Relaxed structures: Cmc21 MoP2(021) on I4/mcm Cr5B3(101)

4 cells of MoP2(021) on 3 of Cr5B3(101), with [100] along [11-1]; the film is strained by +0.9% and −4.7% in the plane and +1.2% along its normal. The learned potential PET-MAD placed the film on the substrate, for up to three pairs of terminations. DFT then relaxed up to 6 Å on each side of the interface, with the rest of the substrate held and the rest of the film rigid, and the same atoms of each slab alone.

The interface (45 B, 75 Cr, 32 Mo and 64 P atoms), relaxed in r2SCAN+rVV10:
216
Lattice="-2.7022 5.6114 0 -13.5109 -5.6114 0 0 0 40.32" pbc="T T F"
B -10.704 -2.975 7.128
B -8.001 2.636 7.128
B -2.597 2.636 7.128
Cr -12.414 -1.704 7.291
Cr -7.009 -1.704 7.291
Cr -4.307 3.908 7.291
B -11.428 0.117 7.47
B -6.024 0.117 7.47
B -0.62 0.117 7.47
Cr -13.451 0.441 7.939
Cr -8.047 0.441 7.939
Cr -2.643 0.441 7.939
Cr -15.316 -1.255 7.975
Cr -9.912 -1.255 7.975
Cr -4.507 -1.255 7.975
Cr -14.477 -3.48 8.23
Cr -9.072 -3.48 8.23
Cr -6.37 2.131 8.23
B -12.845 -4.829 8.399
B -10.143 0.782 8.399
B -4.738 0.782 8.399
Cr -11.755 -3.024 8.915
Cr -9.053 2.588 8.915
Cr -3.649 2.588 8.915
B -13.525 -1.691 9.184
B -8.12 -1.691 9.184
B -5.418 3.92 9.184
Cr -11.729 -0.374 9.543
Cr -6.325 -0.374 9.543
Cr -0.921 -0.374 9.543
B -10.187 -4.213 9.829
B -7.485 1.398 9.829
B -2.081 1.398 9.829
Cr -14.459 0.026 10.225
Cr -9.054 0.026 10.225
Cr -3.65 0.026 10.225
Cr -13.508 -3.906 10.376
Cr -10.806 1.706 10.376
Cr -5.401 1.705 10.376
Cr -9.888 -2.179 10.507
Cr -7.186 3.433 10.507
Cr -1.782 3.433 10.507
B -11.449 -3.591 10.945
B -8.747 2.021 10.945
B -3.343 2.021 10.945
Cr -12.589 -1.767 11.24
Cr -7.185 -1.767 11.24
Cr -4.482 3.844 11.24
B -10.804 -0.436 11.558
B -5.399 -0.436 11.558
B -2.697 5.175 11.558
Cr -12.587 0.896 11.884
Cr -7.183 0.896 11.884
Cr -1.778 0.896 11.884
B -14.149 -2.91 12.182
B -8.744 -2.91 12.182
B -6.042 2.702 12.182
Cr -12.585 -4.31 12.622
Cr -9.882 1.302 12.622
Cr -4.478 1.302 12.622
Cr -10.809 -2.603 12.741
Cr -8.107 3.009 12.741
Cr -2.702 3.009 12.741
Cr -14.437 -0.895 12.86
Cr -9.033 -0.895 12.86
Cr -3.629 -0.895 12.86
B -12.873 -2.295 13.294
B -7.466 -2.301 13.313
B -4.776 3.319 13.305
Cr -11.735 -0.491 13.607
Cr -6.323 -0.5 13.63
Cr -3.643 5.124 13.61
B -13.504 0.849 13.939
B -2.71 0.854 13.933
B -8.101 0.841 13.957
Cr -14.456 -3.422 14.224
Cr -9.02 -3.441 14.247
Cr -6.329 2.174 14.253
B -10.161 -1.615 14.537
B -2.084 4.017 14.515
B -4.761 -1.632 14.585
Cr -11.725 -3.008 14.964
Cr -9.032 2.586 15.01
Cr -3.632 2.605 14.966
Cr -13.522 -1.281 15.084
Cr -8.095 -1.308 15.134
Cr -12.583 -5.214 15.225
Cr -5.409 4.299 15.153
Cr -9.862 0.375 15.278
Cr -4.46 0.379 15.251
B -11.433 -0.987 15.656
B -6.015 -1.011 15.705
B -3.355 4.644 15.681
Cr -12.615 0.784 16.015
Cr -7.179 0.764 16.023
Cr -1.807 0.802 15.97
B -13.466 -3.472 16.181
B -10.809 2.098 16.317
B -5.389 2.149 16.271
Cr -9.868 -2.156 16.542
Cr -1.8 3.524 16.526
Cr -7.167 3.448 16.663
B -14.196 -0.324 16.988
B -8.743 -0.411 17.091
B -3.35 -0.372 17.119
Cr -12.603 -1.717 17.227
Cr -7.155 -1.745 17.298
Cr -4.463 3.884 17.325
Cr -10.859 -0.053 17.546
Cr -5.363 0.067 17.496
Cr -8.945 1.591 17.525
Cr -3.587 1.703 17.483
Cr -11.743 -3.911 17.571
Cr -2.723 5.57 17.574
Cr -1.065 2.17 17.939
B -12.98 0.162 18.144
B -7.468 0.184 18.224
B -2.127 0.277 18.197
Cr -9.06 -3.707 18.302
Cr -6.23 2.003 18.277
P -10.756 -2.111 18.699
P -2.127 3.842 18.954
P -6.994 -2.883 19.286
P -0.487 1 19.589
Mo -6.028 -0.834 19.825
Mo -13.259 -2.422 19.996
Mo -14.611 0.26 19.982
Mo -7.617 1.585 20.147
Mo -2.677 1.866 20.342
Mo -10.288 0.641 20.389
Mo -4.103 4.659 20.429
Mo -8.994 -2.185 20.509
P -5.122 2.468 20.465
P -3.778 -0.272 20.623
P -12.581 1.254 20.811
P -11.27 -1.489 20.917
P -12.721 -3.937 21.871
P -14.113 -1.163 21.907
P -6.678 0.287 21.916
P -8.107 3.23 21.86
P -8.703 -0.348 22.039
P -1.216 0.86 22.121
P -10.075 2.369 22.09
P -2.578 3.666 22.06
P -3.761 -0.201 22.824
P -5.13 2.592 22.76
P -11.205 -1.581 23.023
P -12.562 1.229 22.963
Mo -8.96 -2.289 23.723
Mo -10.292 0.523 23.71
Mo -2.874 1.871 23.673
Mo -4.229 4.657 23.676
Mo -11.849 -3.558 24.208
Mo -13.202 -0.743 24.213
Mo -5.743 0.678 24.161
Mo -7.108 3.484 24.151
P -14.236 -2.918 24.515
P -6.779 -1.485 24.517
P -15.594 -0.114 24.514
P -8.122 1.321 24.509
P -9.697 -0.965 25.645
P -2.266 0.438 25.645
P -11.048 1.841 25.645
P -3.617 3.244 25.645
P -11.665 -1.763 25.846
P -4.234 -0.36 25.846
P -13.016 1.043 25.846
P -5.585 2.446 25.846
P -14.199 -2.853 26.666
P -6.768 -1.45 26.666
P -15.55 -0.047 26.666
P -8.119 1.356 26.666
Mo -11.942 -3.568 27.458
Mo -13.293 -0.763 27.458
Mo -5.862 0.64 27.458
Mo -7.213 3.446 27.458
Mo -8.755 -0.595 27.943
Mo -1.324 0.808 27.943
Mo -10.106 2.21 27.943
Mo -2.675 3.613 27.943
P -9.785 -2.741 28.283
P -11.136 0.064 28.283
P -3.705 1.467 28.283
P -5.056 4.273 28.283
P -12.693 -2.229 29.396
P -5.262 -0.827 29.396
P -14.044 0.576 29.396
P -6.613 1.979 29.396
P -14.66 -3.009 29.647
P -7.229 -1.606 29.647
P -16.011 -0.203 29.647
P -8.58 1.2 29.647
P -9.743 -2.706 30.413
P -11.095 0.1 30.413
P -3.664 1.503 30.413
P -5.015 4.308 30.413
Mo -8.832 -0.624 31.233
Mo -1.401 0.779 31.233
Mo -10.183 2.181 31.233
Mo -2.752 3.584 31.233
Mo -11.73 -1.854 31.666
Mo -4.3 -0.451 31.666
Mo -13.082 0.951 31.666
Mo -5.651 2.354 31.666
P -12.722 -4.011 31.92
P -14.073 -1.205 31.92
P -6.642 0.198 31.92
P -7.993 3.004 31.92
P -10.005 -2.742 33.166
P -7.997 -1.94 33.229
P -11.357 0.064 33.166
P -9.348 0.866 33.229
P -3.926 1.467 33.166
P -1.917 2.269 33.229
P -5.277 4.272 33.166
P -3.268 5.074 33.229

The strained slab of Cmc21 MoP2(021) alone (32 Mo and 64 P atoms), relaxed in r2SCAN+rVV10:
96
Lattice="-2.7022 5.6114 0 -13.5109 -5.6114 0 0 0 28" pbc="T T F"
P -8.207 -0.384 6.981
P -0.776 1.018 6.981
P -9.558 2.421 6.981
P -2.127 3.824 6.981
Mo -13.436 -2.531 7.835
Mo -6.005 -1.128 7.835
Mo -14.787 0.275 7.835
Mo -7.356 1.678 7.835
Mo -8.811 -2.352 8.335
Mo -10.162 0.453 8.335
Mo -2.731 1.856 8.335
Mo -4.082 4.662 8.335
P -11.217 -1.767 8.443
P -3.786 -0.364 8.443
P -12.569 1.039 8.443
P -5.138 2.442 8.443
P -12.788 -3.974 9.678
P -14.139 -1.169 9.678
P -6.708 0.234 9.678
P -8.059 3.04 9.678
P -8.653 -0.556 9.928
P -1.223 0.847 9.928
P -10.005 2.249 9.928
P -2.574 3.652 9.928
P -11.193 -1.673 10.64
P -3.762 -0.27 10.64
P -12.544 1.132 10.64
P -5.113 2.535 10.64
Mo -8.953 -2.403 11.495
Mo -10.304 0.402 11.495
Mo -2.873 1.805 11.495
Mo -4.224 4.611 11.495
Mo -11.822 -3.617 11.97
Mo -13.173 -0.811 11.97
Mo -5.742 0.592 11.97
Mo -7.093 3.398 11.97
P -14.211 -2.976 12.305
P -6.78 -1.573 12.305
P -15.562 -0.17 12.305
P -8.131 1.233 12.305
P -9.684 -1.045 13.434
P -2.253 0.358 13.434
P -11.035 1.761 13.434
P -3.604 3.164 13.434
P -11.652 -1.843 13.635
P -4.221 -0.44 13.635
P -13.003 0.963 13.635
P -5.572 2.366 13.635
P -14.185 -2.933 14.455
P -6.755 -1.53 14.455
P -15.537 -0.127 14.455
P -8.106 1.276 14.455
Mo -11.928 -3.648 15.247
Mo -13.28 -0.843 15.247
Mo -5.848 0.56 15.247
Mo -7.2 3.366 15.247
Mo -8.742 -0.675 15.732
Mo -1.311 0.728 15.732
Mo -10.093 2.13 15.732
Mo -2.662 3.533 15.732
P -9.772 -2.822 16.072
P -11.123 -0.016 16.072
P -3.692 1.387 16.072
P -5.043 4.193 16.072
P -12.68 -2.31 17.184
P -5.249 -0.907 17.184
P -14.031 0.496 17.184
P -6.6 1.899 17.184
P -14.647 -3.089 17.436
P -7.216 -1.686 17.436
P -15.998 -0.283 17.436
P -8.567 1.12 17.436
P -9.73 -2.786 18.202
P -11.081 0.02 18.202
P -3.65 1.423 18.202
P -5.001 4.228 18.202
Mo -8.819 -0.704 19.022
Mo -1.388 0.699 19.022
Mo -10.17 2.101 19.022
Mo -2.739 3.504 19.022
Mo -11.717 -1.935 19.455
Mo -4.286 -0.532 19.455
Mo -13.068 0.871 19.455
Mo -5.637 2.274 19.455
P -12.709 -4.091 19.709
P -14.06 -1.285 19.709
P -6.629 0.118 19.709
P -7.98 2.924 19.709
P -9.992 -2.822 20.955
P -7.983 -2.02 21.018
P -11.343 -0.016 20.955
P -9.334 0.786 21.018
P -3.912 1.387 20.955
P -1.903 2.188 21.018
P -5.263 4.192 20.955
P -3.254 4.994 21.018

The interface (45 B, 75 Cr, 32 Mo and 64 P atoms), relaxed in r2SCAN+rVV10:
216
Lattice="-2.7022 5.6114 0 -13.5109 -5.6114 0 0 0 40.32" pbc="T T F"
Cr -12.511 -4.189 7.067
Cr -9.809 1.423 7.067
Cr -4.404 1.423 7.067
B -10.803 -3.06 7.406
B -8.101 2.552 7.406
B -2.696 2.552 7.406
Cr -12.456 -1.729 7.662
Cr -7.052 -1.729 7.662
Cr -4.35 3.882 7.662
B -11.413 0.136 7.785
B -6.008 0.136 7.785
B -0.604 0.136 7.785
Cr -15.319 -1.292 8.282
Cr -9.915 -1.292 8.282
Cr -4.51 -1.292 8.282
Cr -13.508 0.493 8.25
Cr -8.103 0.493 8.25
Cr -2.699 0.493 8.25
Cr -14.411 -3.462 8.518
Cr -9.007 -3.462 8.518
Cr -6.305 2.149 8.518
B -12.859 -4.89 8.948
B -10.157 0.721 8.948
B -4.753 0.722 8.948
Cr -11.772 -3.005 9.326
Cr -9.07 2.607 9.326
Cr -3.665 2.607 9.326
B -13.535 -1.686 9.557
B -8.13 -1.686 9.557
B -5.428 3.925 9.557
Cr -11.727 -0.377 9.892
Cr -6.323 -0.377 9.892
Cr -0.919 -0.377 9.892
B -10.181 -4.205 10.176
B -7.479 1.406 10.176
B -2.075 1.406 10.176
Cr -14.434 0.014 10.609
Cr -9.03 0.014 10.609
Cr -3.625 0.014 10.609
Cr -13.519 -3.893 10.76
Cr -10.817 1.718 10.76
Cr -5.413 1.718 10.76
Cr -9.887 -2.185 10.874
Cr -7.185 3.427 10.874
Cr -1.781 3.427 10.874
B -11.447 -3.594 11.322
B -8.745 2.018 11.322
B -3.341 2.018 11.322
Cr -12.588 -1.767 11.618
Cr -7.184 -1.767 11.618
Cr -4.482 3.845 11.618
B -10.803 -0.438 11.925
B -5.398 -0.438 11.925
B -2.696 5.173 11.925
Cr -12.585 0.893 12.25
Cr -7.18 0.893 12.25
Cr -1.776 0.893 12.25
B -14.149 -2.91 12.554
B -8.744 -2.91 12.554
B -6.042 2.702 12.554
Cr -12.585 -4.31 12.994
Cr -9.882 1.302 12.994
Cr -4.478 1.302 12.994
Cr -10.809 -2.603 13.113
Cr -8.107 3.009 13.113
Cr -2.702 3.009 13.113
Cr -14.446 -0.893 13.231
Cr -3.625 -0.896 13.227
Cr -9.025 -0.896 13.253
B -12.877 -2.285 13.669
B -7.468 -2.298 13.688
B -4.772 3.319 13.668
Cr -11.722 -0.495 13.99
Cr -6.324 -0.51 13.989
Cr -3.634 5.118 13.999
B -8.097 0.848 14.313
B -13.521 0.855 14.281
B -2.691 0.865 14.287
Cr -14.442 -3.402 14.609
Cr -9.028 -3.415 14.629
Cr -6.337 2.194 14.621
B -2.075 4.005 14.949
B -10.166 -1.622 14.96
B -4.753 -1.64 14.953
Cr -11.74 -3.007 15.334
Cr -3.63 2.612 15.348
Cr -9.031 2.571 15.367
Cr -13.531 -1.27 15.473
Cr -8.113 -1.303 15.525
Cr -4.467 0.389 15.533
Cr -5.389 4.301 15.488
Cr -12.595 -5.205 15.597
Cr -9.854 0.394 15.642
B -6.014 -1.017 16.039
B -11.411 -0.998 16.075
B -3.288 4.651 16.108
Cr -12.576 0.79 16.282
Cr -1.756 0.821 16.346
Cr -7.228 0.817 16.431
B -13.581 -3.434 16.642
B -5.415 2.197 16.599
B -10.788 2.139 16.696
Cr -9.92 -2.137 17.037
Cr -1.792 3.471 16.984
Cr -7.175 3.504 17.072
B -3.381 -0.286 17.25
B -14.265 -0.322 17.442
B -8.754 -0.417 17.507
Cr -7.141 -1.772 17.609
Cr -12.665 -1.683 17.569
Cr -11.8 -3.885 17.681
Cr -5.459 0.201 17.674
Cr -3.6 1.768 17.674
Cr -4.453 4.013 17.702
Cr -10.76 0.169 17.825
Cr -8.97 1.679 18.048
Cr -13.572 -5.394 18.056
B -2.163 0.392 18.334
B -12.84 0.458 18.269
B -7.434 0.048 18.538
P -10.401 -3.34 19.249
P -5.984 3.471 19.236
P -11.911 -0.841 19.519
P -4.499 0.715 19.534
Mo -5.514 -1.42 19.911
Mo -14.157 -0.003 19.996
Mo -12.837 -2.921 20.057
Mo -6.805 1.407 20.066
Mo -2.519 -0.175 20.576
Mo -11.313 1.202 20.607
Mo -3.937 2.675 20.606
P -2.821 4.788 20.649
Mo -9.954 -1.56 20.705
P -7.591 -2.238 20.788
P -8.952 0.625 20.788
P -1.534 2.031 20.801
P -6.051 0.037 21.945
P -7.441 2.901 21.949
P -12.081 -4.201 21.963
P -13.487 -1.393 21.95
P -4.072 0.847 22.238
P -5.444 3.63 22.214
P -10.143 -3.398 22.26
P -11.538 -0.564 22.273
P -2.901 4.75 22.903
P -7.626 -2.263 22.973
P -8.975 0.536 22.978
P -1.553 1.945 22.973
Mo -9.874 -1.543 23.82
Mo -2.439 -0.136 23.8
Mo -11.22 1.267 23.824
Mo -3.793 2.676 23.808
Mo -13.071 -4.536 24.259
Mo -14.427 -1.721 24.265
Mo -6.989 -0.312 24.27
Mo -8.345 2.5 24.268
P -12.047 -2.37 24.612
P -4.606 -0.952 24.616
P -13.393 0.438 24.617
P -5.96 1.853 24.608
P -9.131 -2.889 25.744
P -10.482 -0.083 25.744
P -3.051 1.319 25.744
P -4.402 4.125 25.744
P -7.163 -2.091 25.945
P -8.514 0.715 25.945
P -1.083 2.118 25.945
P -2.434 4.923 25.945
P -12.06 -2.404 26.765
P -4.629 -1.001 26.765
P -13.411 0.401 26.765
P -5.98 1.804 26.765
Mo -12.966 -4.494 27.557
Mo -14.317 -1.688 27.557
Mo -6.886 -0.285 27.557
Mo -8.237 2.52 27.557
Mo -10.073 -3.259 28.042
Mo -11.424 -0.453 28.042
Mo -3.993 0.95 28.042
Mo -5.344 3.756 28.042
P -9.043 -1.112 28.382
P -1.612 0.291 28.382
P -10.394 1.693 28.382
P -2.963 3.096 28.382
P -13.566 -3.027 29.494
P -6.135 -1.624 29.494
P -14.917 -0.222 29.494
P -7.486 1.181 29.494
P -11.599 -2.248 29.745
P -4.168 -0.845 29.745
P -12.95 0.558 29.745
P -5.519 1.96 29.745
P -9.085 -1.148 30.512
P -1.654 0.255 30.512
P -10.436 1.658 30.512
P -3.005 3.061 30.512
Mo -9.996 -3.23 31.332
Mo -11.347 -0.424 31.332
Mo -3.916 0.979 31.332
Mo -5.267 3.785 31.332
Mo -14.528 -3.402 31.765
Mo -7.097 -1.999 31.765
Mo -15.88 -0.597 31.765
Mo -8.448 0.806 31.765
P -12.186 -4.052 32.019
P -13.537 -1.246 32.019
P -6.106 0.157 32.019
P -7.457 2.962 32.019
P -10.832 -1.914 33.328
P -8.822 -1.112 33.265
P -3.401 -0.511 33.328
P -1.391 0.291 33.265
P -12.183 0.892 33.328
P -10.174 1.694 33.265
P -4.752 2.295 33.328
P -2.743 3.097 33.265

The interface (45 B, 75 Cr, 32 Mo and 64 P atoms), relaxed in r2SCAN+rVV10:
216
Lattice="-2.7022 5.6114 0 -13.5109 -5.6114 0 0 0 40.32" pbc="T T F"
Cr -11.767 -2.964 7.148
Cr -9.065 2.648 7.148
Cr -3.66 2.648 7.148
B -12.865 -1.172 7.238
B -7.461 -1.172 7.238
B -4.759 4.439 7.238
Cr -10.857 -1.025 7.845
Cr -5.452 -1.025 7.845
Cr -2.75 4.586 7.845
Cr -14.333 -2.614 7.85
Cr -8.929 -2.614 7.85
Cr -6.227 2.998 7.85
Cr -12.557 0.844 8.03
Cr -7.153 0.844 8.03
Cr -1.748 0.844 8.03
B -14.187 -0.507 8.122
B -8.783 -0.508 8.122
B -3.378 -0.508 8.122
Cr -12.589 -4.293 8.659
Cr -9.887 1.318 8.659
Cr -4.482 1.318 8.659
B -10.78 -3.024 9.029
B -8.078 2.587 9.029
B -2.674 2.587 9.029
Cr -12.589 -1.676 9.336
Cr -7.184 -1.676 9.336
Cr -4.482 3.935 9.336
B -11.423 0.117 9.605
B -6.019 0.117 9.605
B -0.614 0.117 9.605
Cr -15.255 -1.265 10.015
Cr -9.85 -1.265 10.015
Cr -4.446 -1.265 10.015
Cr -13.507 0.416 10.129
Cr -8.102 0.416 10.129
Cr -2.698 0.416 10.129
Cr -14.424 -3.474 10.303
Cr -9.02 -3.474 10.303
Cr -6.318 2.138 10.303
B -12.863 -4.885 10.712
B -10.161 0.727 10.712
B -4.757 0.727 10.712
Cr -11.733 -3.072 11.029
Cr -9.03 2.539 11.029
Cr -3.626 2.539 11.029
B -13.51 -1.731 11.349
B -8.106 -1.731 11.349
B -5.404 3.88 11.349
Cr -11.729 -0.401 11.665
Cr -6.325 -0.401 11.665
Cr -3.623 5.211 11.665
B -10.171 -4.211 11.966
B -7.469 1.4 11.966
B -2.064 1.4 11.966
Cr -14.437 0 12.406
Cr -9.033 0 12.406
Cr -3.629 0 12.406
Cr -13.511 -3.904 12.525
Cr -10.809 1.708 12.525
Cr -5.404 1.708 12.525
Cr -9.882 -2.196 12.644
Cr -7.18 3.415 12.644
Cr -1.776 3.415 12.644
B -11.447 -3.596 13.084
B -8.744 2.015 13.084
B -3.34 2.015 13.084
Cr -12.588 -1.779 13.395
Cr -7.168 -1.777 13.412
Cr -4.474 3.82 13.382
B -5.406 -0.454 13.749
B -10.784 -0.443 13.713
B -2.701 5.165 13.72
Cr -12.571 0.887 13.993
Cr -1.779 0.884 14.034
Cr -7.189 0.881 14.051
B -14.146 -2.917 14.339
B -8.73 -2.888 14.315
B -6.054 2.69 14.329
Cr -12.592 -4.297 14.762
Cr -9.879 1.317 14.781
Cr -4.485 1.29 14.758
Cr -10.804 -2.596 14.881
Cr -8.117 3.012 14.931
Cr -2.69 3.03 14.876
Cr -14.455 -0.92 15.021
Cr -9.021 -0.892 15.077
Cr -3.653 -0.92 15.062
B -4.795 3.326 15.42
B -12.879 -2.281 15.461
B -7.471 -2.254 15.511
Cr -11.719 -0.526 15.726
Cr -3.604 5.093 15.784
Cr -6.316 -0.495 15.866
B -13.566 0.873 15.931
B -8.112 0.828 16.132
B -2.683 0.818 16.09
Cr -9.033 -3.44 16.304
Cr -14.403 -3.419 16.424
Cr -6.359 2.179 16.383
B -10.12 -1.638 16.792
B -2.051 3.965 16.821
B -4.761 -1.669 16.897
Cr -3.645 2.594 16.958
Cr -11.683 -3 17.088
Cr -9.036 2.585 17.12
Cr -12.613 -5.203 17.303
Cr -13.551 -1.351 17.339
Cr -9.89 0.39 17.349
Cr -4.526 0.372 17.275
Cr -5.395 4.28 17.282
Cr -8.095 -1.444 17.549
B -11.532 -0.962 17.748
Cr -12.674 0.759 17.767
Cr -1.535 0.784 18.005
B -3.254 4.514 17.953
B -5.982 -1.043 18.05
Cr -7.215 0.729 18.175
B -10.827 2.105 18.224
B -5.485 2.078 18.228
B -13.312 -3.431 18.404
P -10.16 -1.693 18.977
P -3.885 2.64 19.128
P -3.099 -0.243 19.288
P -11.735 1.056 19.622
Mo -12.573 -1.153 19.842
Mo -6.645 3.248 19.838
Mo -11.333 -3.778 19.881
Mo -5.228 0.473 19.94
Mo -8.396 -2.518 20.517
Mo -9.701 0.246 20.511
Mo -3.681 4.529 20.513
P -13.486 -4.518 20.609
P -7.325 -0.39 20.626
Mo -2.336 1.663 20.602
P -14.803 -1.742 20.68
P -8.732 2.457 20.703
P -4.496 -0.923 21.849
P -13.249 0.429 21.794
P -5.862 1.957 21.812
P -11.868 -2.362 21.853
P -9.936 -1.52 22.114
P -2.531 -0.153 22.169
P -11.272 1.263 22.17
P -3.902 2.72 22.157
P -13.49 -4.627 22.838
P -7.416 -0.405 22.85
P -14.833 -1.833 22.851
P -8.758 2.398 22.877
Mo -8.3 -2.492 23.712
Mo -9.65 0.311 23.719
Mo -2.232 1.716 23.719
Mo -3.568 4.524 23.719
Mo -12.846 -2.69 24.165
Mo -5.424 -1.267 24.171
Mo -14.202 0.122 24.159
Mo -6.777 1.543 24.165
P -10.466 -3.329 24.507
P -11.821 -0.518 24.51
P -4.396 0.898 24.51
P -5.742 3.701 24.522
P -8.91 -1.039 25.644
P -1.479 0.364 25.644
P -10.261 1.767 25.644
P -2.83 3.17 25.644
P -13.022 -4.449 25.845
P -14.373 -1.643 25.845
P -6.942 -0.241 25.845
P -8.293 2.565 25.845
P -10.488 -3.359 26.665
P -11.839 -0.554 26.665
P -4.408 0.849 26.665
P -5.759 3.655 26.665
Mo -12.745 -2.644 27.457
Mo -5.314 -1.241 27.457
Mo -14.096 0.162 27.457
Mo -6.665 1.565 27.457
Mo -9.852 -1.408 27.942
Mo -2.421 -0.005 27.942
Mo -11.203 1.397 27.942
Mo -3.772 2.8 27.942
P -7.471 -2.068 28.282
P -8.822 0.738 28.282
P -1.391 2.141 28.282
P -2.742 4.947 28.282
P -11.994 -3.983 29.395
P -13.345 -1.177 29.395
P -5.914 0.226 29.395
P -7.265 3.032 29.395
P -10.027 -3.203 29.646
P -11.378 -0.398 29.646
P -3.947 1.005 29.646
P -5.298 3.811 29.646
P -7.512 -2.103 30.412
P -8.864 0.702 30.412
P -1.433 2.105 30.412
P -2.784 4.911 30.412
Mo -9.775 -1.379 31.232
Mo -2.344 0.024 31.232
Mo -11.126 1.427 31.232
Mo -3.695 2.829 31.232
Mo -12.956 -4.358 31.665
Mo -14.307 -1.552 31.665
Mo -6.876 -0.149 31.665
Mo -8.227 2.657 31.665
P -11.965 -2.201 31.919
P -4.534 -0.799 31.919
P -13.316 0.604 31.919
P -5.885 2.007 31.919
P -9.259 -2.869 33.228
P -7.25 -2.067 33.165
P -10.611 -0.063 33.228
P -8.601 0.738 33.165
P -3.179 1.339 33.228
P -1.17 2.141 33.165
P -4.531 4.145 33.228
P -2.522 4.947 33.165
